Relaxed structures from a DFT study of randomly placed Ti vacancies in TiN (Fm-3m); 12.0 per 100 lattice sites, or 24% of the Ti sites

They can include metastable forms, forms that only their symmetry keeps from distorting, and reference structures, such as a clean host or a free molecule. Many lattices were held, and may come from another functional. Learned potentials proposed many of the starting structures, and made any amorphous part.

A periodic cell (104 N and 79 Ti atoms), relaxed in PBEsol with the lattice free:
183
Lattice="6.2912 -8.4041 6.3078 -10.4503 -6.2598 0.0227 4.2172 -6.2839 -10.5101" pbc="T T T"
N 0.049 -10.593 -8.471
N -4.133 -10.455 -8.535
Ti -0.055 -12.589 -8.403
N -6.138 -12.549 -8.386
N 2.068 -8.56 -8.441
N -2.078 -8.404 -8.381
Ti -4.046 -12.563 -8.336
N -2.054 -12.527 -8.293
Ti 2.061 -10.457 -8.251
Ti -2.01 -10.449 -8.299
Ti 4.311 -8.38 -8.324
Ti 0.172 -8.304 -8.284
N -4.176 -14.526 -8.211
N -2 -10.426 -6.454
N -2.055 -14.564 -6.405
N 4.293 -12.553 -6.396
N 2.121 -6.115 -6.359
Ti 2.029 -4.254 -6.4
N 0.171 -16.749 -6.264
Ti -0.252 -14.728 -6.257
N 2.234 -14.673 -6.312
N -0.002 -12.698 -6.31
N -4.077 -12.567 -6.255
Ti 2.166 -12.589 -6.287
N 2.213 -10.66 -6.302
N -6.375 -10.464 -6.311
N -4.167 -8.386 -6.297
N 4.271 -8.377 -6.277
Ti 3.946 -6.266 -6.334
Ti -2.042 -12.287 -6.2
Ti 4.303 -10.463 -6.199
N 6.19 -10.457 -6.161
Ti -2.1 -8.343 -6.231
N -0.068 -8.258 -6.203
Ti -0.088 -6.23 -6.241
Ti -3.946 -14.841 -6.121
Ti 4.443 -14.596 -6.1
Ti 6.469 -12.375 -5.974
N 1.98 -12.589 -4.366
N -6.257 -8.359 -4.381
N 8.5 -14.844 -4.288
Ti -0.006 -12.594 -4.255
Ti -4.137 -12.44 -4.344
Ti 2.108 -10.555 -4.286
Ti -6.314 -10.428 -4.255
Ti 0.094 -8.452 -4.325
Ti -4.153 -8.394 -4.309
Ti 4.082 -8.331 -4.304
N 4.208 -6.228 -4.256
N 0.113 -18.852 -4.186
Ti 2.346 -18.926 -4.248
N 2.223 -16.77 -4.205
Ti -0.092 -16.722 -4.182
Ti 4.425 -16.729 -4.187
N 4.179 -14.747 -4.214
N 0.142 -14.631 -4.2
Ti 2.219 -14.562 -4.151
N 6.467 -12.662 -4.203
N -2.119 -12.445 -4.194
N 4.068 -10.324 -4.234
N -2.102 -8.415 -4.191
Ti 0.008 -4.237 -4.154
N -1.869 -16.623 -4.057
N -4.323 -14.443 -4.147
N 2.069 -8.499 -4.082
N 0.044 -6.251 -4.147
N 2.083 -4.017 -4.148
N 6.334 -16.96 -4.012
N 0.138 -10.481 -4.048
N -4.355 -10.393 -4.023
N -4.319 -6.35 -4.037
Ti 7.415 -13.692 -3.101
Ti -2.205 -16.78 -2.304
Ti -4.2 -14.657 -2.263
Ti 4.275 -10.787 -2.284
Ti -2.04 -8.4 -2.279
N -6.285 -6.349 -2.266
Ti 0.062 -18.919 -2.178
N 2.108 -14.77 -2.224
N -0.133 -12.589 -2.244
Ti -2.107 -12.529 -2.247
N -6.287 -10.553 -2.196
Ti 2.142 -8.407 -2.154
N -8.331 -8.318 -2.246
Ti 0.06 -6.283 -2.245
Ti 4.073 -6.216 -2.174
N 0.093 -16.749 -2.104
N -4.199 -12.494 -2.071
N 4.26 -12.543 -2.149
N 8.524 -12.473 -2.065
Ti 0.11 -10.628 -2.133
N 2.137 -10.469 -2.102
Ti -4.326 -10.388 -2.102
N -4.019 -8.426 -2.062
N 0.06 -8.409 -2.091
N 4.184 -8.325 -2.123
Ti -4.409 -6.371 -2.076
N 0.053 -4.318 -2.079
Ti -2.121 -4.211 -2.064
Ti 2.199 -16.756 -2.036
N 6.251 -14.794 -1.993
N -2.137 -14.572 -1.997
Ti 0.172 -14.53 -2.013
Ti 4.23 -14.359 -2.018
N 6.274 -10.313 -2.011
N 2.132 -6.339 -2.003
N -4.022 -4.452 -2.014
Ti 2.173 -3.92 -2.04
N -2.015 -10.488 -1.939
N -1.969 -6.378 -1.94
N 4.339 -14.794 -0.161
Ti 0.064 -16.77 -0.062
N -0.136 -14.777 -0.068
Ti -2.071 -14.619 -0.057
Ti 2.203 -10.813 -0.07
Ti 6.198 -10.626 -0.057
Ti -4.313 -4.271 -0.085
N 1.966 -4.255 -0.133
N -2.115 -16.707 -0.003
N -4.212 -14.607 0.05
Ti -4.246 -12.485 0.044
Ti -1.942 -10.591 0.02
N 0.084 -10.413 0.015
N 4.233 -10.411 -0.033
Ti 0.139 -8.458 0.013
Ti -4.335 -8.422 0.046
N 2.14 -8.394 0.006
Ti 4.195 -8.44 -0.016
N 4.19 -6.363 -0.006
Ti -2.01 -6.346 0.011
N -8.435 -6.173 -0.012
Ti 2.158 -6.107 0.017
N -2.054 -4.246 0.013
N -6.223 -4.05 0.048
Ti 0.099 -4.033 0.016
Ti -2.178 -2.113 -0.02
Ti 0.038 -0.111 -0.01
N -2.189 -12.563 0.065
N -4.011 -10.487 0.066
N -1.949 -8.409 0.099
N -4.057 -6.355 0.066
N 0.063 -6.294 0.065
N 2.179 -12.574 0.195
N 6.365 -12.573 0.196
N -6.102 -8.394 0.163
N -0.121 -2.105 0.185
Ti -6.451 -8.59 1.941
Ti 2.241 -12.754 1.985
N 2.159 -10.545 2.03
N 6.278 -10.442 2.016
N 2.133 -6.347 2.04
Ti -2.104 -16.731 2.143
Ti 0.075 -14.668 2.079
N -4.188 -12.553 2.148
N -6.089 -10.506 2.136
Ti 2.146 -8.477 2.144
N -4.159 -8.426 2.149
N 0.092 -8.405 2.118
N 4.202 -8.441 2.114
N -2.068 -6.351 2.134
Ti 0.192 -6.156 2.138
Ti 4.112 -6.089 2.148
N -0.068 -4.188 2.117
N -2.085 -14.625 2.159
Ti -1.912 -12.583 2.233
N 0.044 -12.587 2.155
Ti -4.212 -10.484 2.175
N -1.953 -10.508 2.175
Ti -1.947 -8.425 2.165
Ti -4.192 -14.656 2.273
N 4.258 -12.464 2.309
Ti 0.193 -10.658 2.31
Ti 4.231 -10.558 2.287
N 2.145 -8.226 4.071
N 4.219 -6.412 4.086
N -4.176 -14.576 4.238
N -2.141 -12.541 4.226
N 0.005 -10.32 4.246
Ti -4.302 -12.518 4.345
Ti -1.971 -10.504 4.318
N 4.157 -10.528 4.251
Ti 4.084 -8.432 4.311
Ti -1.845 -14.852 4.36

A periodic cell (104 N and 79 Ti atoms), relaxed in PBEsol with the lattice free:
183
Lattice="-10.5222 -0.0088 -6.2374 -4.1964 8.4141 8.3075 4.2246 8.4518 -8.331" pbc="T T T"
N -6.324 8.513 -12.262
Ti -8.296 6.368 -10.474
N -8.335 4.38 -10.441
Ti -6.017 8.445 -10.388
N -0.011 8.461 -10.382
N -6.382 10.525 -10.363
N -6.245 6.341 -10.297
Ti -4.131 6.336 -10.253
N -4.15 8.29 -10.335
N -8.407 12.592 -10.323
Ti -2.299 8.581 -10.158
N -6.433 4.164 -8.358
N -4.317 6.169 -8.428
N -8.44 6.335 -8.355
Ti -8.416 4.238 -8.344
Ti -8.372 8.349 -8.302
N -6.421 8.407 -8.253
N 2.106 8.432 -8.332
N -1.983 8.526 -8.289
N -8.428 10.464 -8.292
Ti -6.274 10.588 -8.326
N -6.342 12.64 -8.34
Ti -6.065 6.278 -8.24
Ti -0.079 8.585 -8.236
N -4.427 10.728 -8.167
Ti -8.386 12.757 -8.244
N -8.412 4.276 -6.362
Ti -2.39 4.463 -6.353
N -10.416 6.324 -6.378
Ti -2.334 8.245 -6.366
Ti -1.926 12.466 -6.423
N -6.298 2.147 -6.251
N -4.248 4.031 -6.307
N -2.012 6.321 -6.266
Ti -0.105 6.33 -6.292
N 2.093 6.325 -6.25
N -0.04 8.312 -6.256
Ti 2.382 8.393 -6.313
Ti -4.184 10.53 -6.274
N -8.513 12.439 -6.256
Ti -8.463 2.115 -6.219
N -10.458 2.258 -6.232
N -6.382 6.277 -6.199
Ti -6.046 8.349 -6.197
N -8.487 8.363 -6.236
N -4.223 8.587 -6.232
N -6.348 10.375 -6.205
N 2.257 10.371 -6.234
Ti -8.411 10.533 -6.236
N -4.068 12.721 -6.219
Ti -6.184 4.22 -6.136
Ti -8.446 6.221 -6.097
N -2.242 10.553 -6.143
Ti -10.637 4.329 -5.945
N -8.378 2.061 -4.335
Ti -0.053 8.428 -4.325
N -10.554 8.546 -4.269
Ti 2.066 10.586 -4.349
Ti -8.361 12.756 -4.278
N -4.162 1.957 -4.203
N -1.974 4.108 -4.232
N -6.319 4.195 -4.179
Ti -0.096 4.236 -4.231
N 0.131 6.347 -4.213
N -8.383 6.469 -4.15
N 2.105 8.441 -4.169
N -6.402 8.465 -4.151
N -1.96 8.58 -4.188
N -8.404 10.507 -4.168
Ti -6.274 10.581 -4.222
Ti -2.088 10.56 -4.208
N -10.508 12.539 -4.158
Ti -4.228 12.699 -4.154
N -2.047 12.67 -4.244
Ti 0.014 12.678 -4.198
N -4.125 14.738 -4.177
Ti -6.412 14.763 -4.214
Ti -10.311 2.004 -4.145
Ti -6.494 2.138 -4.126
N -10.505 4 -4.105
Ti -6.159 6.26 -4.143
Ti -8.491 8.369 -4.132
Ti -10.553 10.483 -4.076
N 0.018 10.543 -4.108
N -4.207 10.707 -4.131
N -6.263 12.637 -4.125
N -8.212 14.561 -4.137
N -4.382 6.415 -3.979
Ti -10.462 4.137 -2.253
N -6.211 2.183 -2.193
N -0.003 4.258 -2.18
Ti -12.529 6.251 -2.197
Ti -8.577 6.265 -2.184
Ti -4.16 6.268 -2.2
Ti -0.133 6.304 -2.168
Ti -2.146 8.32 -2.239
N -8.381 12.589 -2.179
N -6.268 14.783 -2.169
N -2.087 2.134 -2.094
Ti 0.045 2.167 -2.083
Ti -6.342 4.138 -2.095
N -6.316 6.303 -2.09
N -2.102 6.319 -2.146
N -8.306 8.436 -2.085
N -0.051 8.374 -2.109
Ti -6.228 8.501 -2.127
N -6.293 10.531 -2.146
N -2.105 10.456 -2.095
Ti -4.142 10.556 -2.066
Ti -0.01 10.589 -2.071
N -10.38 10.677 -2.093
N 0.167 12.481 -2.114
Ti -10.426 12.694 -2.085
N -4.304 12.684 -2.06
N -2.201 14.946 -2.123
Ti -4.211 2.257 -1.985
N -4.19 4.22 -2.049
Ti -2.198 4.313 -2.028
N -8.426 4.351 -1.984
N -10.499 6.128 -2.004
N -4.19 8.497 -2.01
Ti -8.385 10.557 -2.016
Ti -4.256 14.776 -1.962
Ti -6.364 12.632 -1.83
Ti -10.609 10.484 -0.173
N -0.124 14.557 -0.185
N -4.024 2.003 -0.122
N -1.948 4.097 -0.135
N -12.489 6.277 -0.084
Ti -6.227 6.27 -0.052
Ti -8.442 8.412 -0.08
N -8.592 10.348 -0.06
Ti -0.001 12.786 -0.091
Ti -1.905 14.741 -0.068
Ti -8.446 4.137 -0.01
N -6.457 4.322 -0.047
N -8.46 6.336 -0.006
N -4.325 6.49 -0.004
Ti -12.702 8.244 0.047
Ti -0.115 8.24 0.01
N -10.552 8.391 0.034
N -6.337 8.356 -0.026
Ti -4.114 8.407 -0.001
N -2.105 8.519 -0.008
N -0.007 10.476 -0.03
N -12.664 10.579 -0.015
N -4.075 10.574 -0.018
Ti -2.04 10.628 -0.05
N -6.132 12.599 0.015
Ti -4.234 12.671 -0.018
N -4.089 14.72 -0.033
Ti -10.541 6.26 0.065
N -2.049 12.65 0.079
Ti -2.147 2.229 0.154
Ti -4.06 6.134 1.929
N -12.481 8.57 1.891
N -6.277 6.345 2.025
Ti -6.321 8.424 1.994
N -4.192 8.511 2.048
Ti -8.38 10.578 1.967
Ti -4.182 10.569 2.044
N -2.084 10.581 2.021
Ti -8.398 6.225 2.085
N -10.322 6.458 2.076
Ti -10.652 8.407 2.099
N -8.326 8.414 2.051
N -6.314 10.487 2.108
N -4.17 12.641 2.056
Ti -1.958 12.686 2.112
N -4.287 4.292 2.187
N -2.182 6.481 2.158
Ti -2.02 8.362 2.167
N -4.223 6.276 4.058
N -2.23 8.252 4.148
N -10.395 8.429 4.132
N -6.27 8.366 4.137
Ti -6.381 10.637 4.112
N -4.277 10.554 4.104
Ti -4.159 8.442 4.157
Ti -8.456 8.461 4.23
Ti -6.211 6.276 4.31
N -4.208 8.61 6.098
Ti -6.181 8.438 6.36

A periodic cell (104 N and 79 Ti atoms), relaxed in PBEsol with the lattice free:
183
Lattice="-0.0128 -8.3871 8.3421 -4.2146 8.384 8.3453 -12.6027 -2.0962 -2.0656" pbc="T T T"
N -8.564 -1.906 -0.16
N -12.619 -2.101 0.015
Ti -10.377 -2.074 -0.022
N -2.15 -0.075 0.076
N -10.509 -0.001 0.065
Ti -6.584 -4.085 1.92
N -8.351 0.005 1.894
Ti -4.333 -2.127 2.037
N -4.185 -0.128 2.048
Ti -6.452 0.04 2.047
N -12.646 -4.201 2.071
Ti -10.285 -4.185 2.072
N -10.595 -2.12 2.062
N -2.091 -2.086 2.102
Ti -12.549 -2.039 2.092
N -12.654 -0.072 2.065
Ti -10.239 0.049 2.127
Ti -2.261 0.04 2.074
N -10.619 1.974 2.067
N -2.024 2.024 2.071
N -6.288 2.126 2.125
N -8.443 -4.153 2.239
N -6.209 -2.07 2.222
N -6.205 0.059 4.045
N -12.566 -6.259 4.118
Ti -6.33 -6.205 4.139
N -10.487 -4.2 4.145
N -2.127 -4.203 4.132
N -6.336 -4.148 4.068
N -12.583 -2.097 4.148
N -10.573 -0.014 4.062
Ti -6.385 2 4.106
N -12.64 2.067 4.101
N -10.514 4.075 4.144
Ti -8.349 -4.171 4.224
N -4.215 -2.086 4.186
Ti -2.149 -2.135 4.165
Ti -10.334 -1.987 4.203
N -14.573 0.015 4.196
N -2.142 -0.016 4.163
Ti -14.645 2.077 4.196
N -4.196 2.073 4.246
Ti -2.195 2.066 4.206
N -2.165 4.029 4.224
Ti -4.154 4.069 4.186
N -6.324 4.17 4.185
Ti -12.583 -8.292 4.327
Ti -10.437 -6.304 4.325
N -8.424 -6.271 4.261
Ti -12.609 -4.235 4.325
Ti -4.29 -4.205 4.339
N -8.367 -2.155 4.327
Ti -6.392 -2.022 4.254
Ti -4.269 0.087 4.334
Ti -10.399 2.043 4.273
N -8.435 2.21 4.313
N -14.675 4.177 4.28
Ti -12.534 0.053 4.354
N -4.048 -4.022 6.146
N -10.486 -2.183 6.09
N -12.584 4.313 6.111
N -8.297 -8.386 6.211
N -6.393 -6.355 6.246
N -10.425 -6.193 6.246
N -12.523 -4.087 6.238
N -2.01 -2.079 6.172
N -10.42 2.199 6.236
Ti -6.3 4.1 6.241
Ti -8.597 6.269 6.25
N -12.752 -8.57 6.273
Ti -8.349 -6.21 6.311
N -1.976 -6.121 6.273
N -8.499 -4.174 6.315
Ti -12.511 -2.083 6.344
N -6.299 -2.075 6.285
Ti -8.396 -1.992 6.317
N -12.703 -0.117 6.266
N -4.049 -0.11 6.273
Ti -8.432 1.815 6.278
N -14.817 2.087 6.285
N -6.446 2.181 6.283
Ti -14.485 4.151 6.308
Ti -10.637 4.205 6.28
N -8.428 4.232 6.292
N -4.207 4.306 6.285
N -14.76 6.14 6.295
N -6.25 6.2 6.285
N -10.543 6.256 6.281
Ti -10.531 -4.158 6.392
Ti -4.359 -2.107 6.402
Ti -14.673 -0.001 6.381
Ti -2.118 -0.018 6.35
Ti -2.17 -4.118 6.517
N -8.507 -0.052 6.524
Ti -12.603 -8.349 8.233
N -4.229 -6.496 8.245
N -8.496 -6.265 8.249
Ti -6.074 -6.148 8.242
N -12.652 -2.16 8.195
N -2.183 0.153 8.246
Ti -6.236 1.964 8.233
Ti -6.309 6.358 8.219
Ti -8.397 -8.386 8.317
Ti -4.288 -8.369 8.288
N -6.311 -8.214 8.343
Ti -10.488 -6.338 8.293
Ti -2.28 -6.321 8.259
N -8.292 -2.113 8.277
N -12.548 1.917 8.303
Ti -10.709 2.035 8.278
Ti -4.207 4.047 8.349
N -10.422 4.075 8.306
N -6.296 4.134 8.329
Ti -8.505 4.166 8.29
N -12.659 -6.377 8.406
N -2.244 -4.423 8.366
N -10.515 -4.31 8.359
Ti -8.412 -4.143 8.447
Ti -12.849 -4.034 8.384
Ti -6.306 -2.132 8.411
N -4.338 -1.94 8.353
Ti -12.504 -0.17 8.428
Ti -8.565 -0.16 8.407
Ti -4.121 0.058 8.399
N -14.529 0.155 8.366
Ti -14.37 2.099 8.379
N -8.405 2.06 8.356
N -4.248 2.106 8.351
N -14.77 4.19 8.363
N -8.298 6.211 8.359
N -4.244 6.276 8.364
N -6.454 -4.173 8.529
N -6.323 0.015 8.478
N -10.535 0.086 8.576
Ti -2.2 -4.219 10.266
Ti -14.614 -0.047 10.333
Ti -12.585 -6.263 10.402
N -12.518 -4.312 10.415
Ti -10.509 -3.931 10.378
N -2.112 -2.315 10.36
Ti -4.019 -2.059 10.404
Ti -6.319 0.001 10.443
Ti -16.777 2.022 10.377
N -14.823 2.13 10.378
Ti -8.532 2.068 10.394
N -6.429 2.108 10.45
Ti -6.329 4.034 10.403
N -8.39 4.211 10.375
N -4.309 4.293 10.414
Ti -4.227 6.268 10.407
Ti -6.261 -4.283 10.45
N -8.451 -4.15 10.467
N -10.501 -2.145 10.479
N -6.213 -2.086 10.473
Ti -10.541 -0.37 10.532
N -12.626 -0.109 10.473
N -4.327 -0.077 10.464
N -8.446 0.087 10.521
N -10.456 2.265 10.466
N -4.219 -4.06 10.617
N -14.905 -1.918 10.562
Ti -8.499 -4.154 12.38
Ti -12.621 -4.039 12.364
Ti -12.634 -0.013 12.444
Ti -4.161 0.075 12.439
Ti -14.694 -2.045 12.457
Ti -6.36 -2.035 12.485
N -14.684 0.048 12.453
N -6.37 0.029 12.491
N -10.53 0.106 12.525
N -8.445 2.123 12.486
N -12.763 -2.068 12.582
N -4.285 -2.025 12.565
Ti -8.434 -0.014 12.601
N -4.275 2.127 12.628
N -8.285 -2.056 12.668
Ti -6.373 2.081 12.686
Ti -4.213 -2.056 14.487
Ti -16.757 -2.105 14.556
Ti -12.526 -2.027 14.617
N -8.578 -0.166 14.607
Ti -10.525 0.041 14.563
N -4.147 0.012 14.641
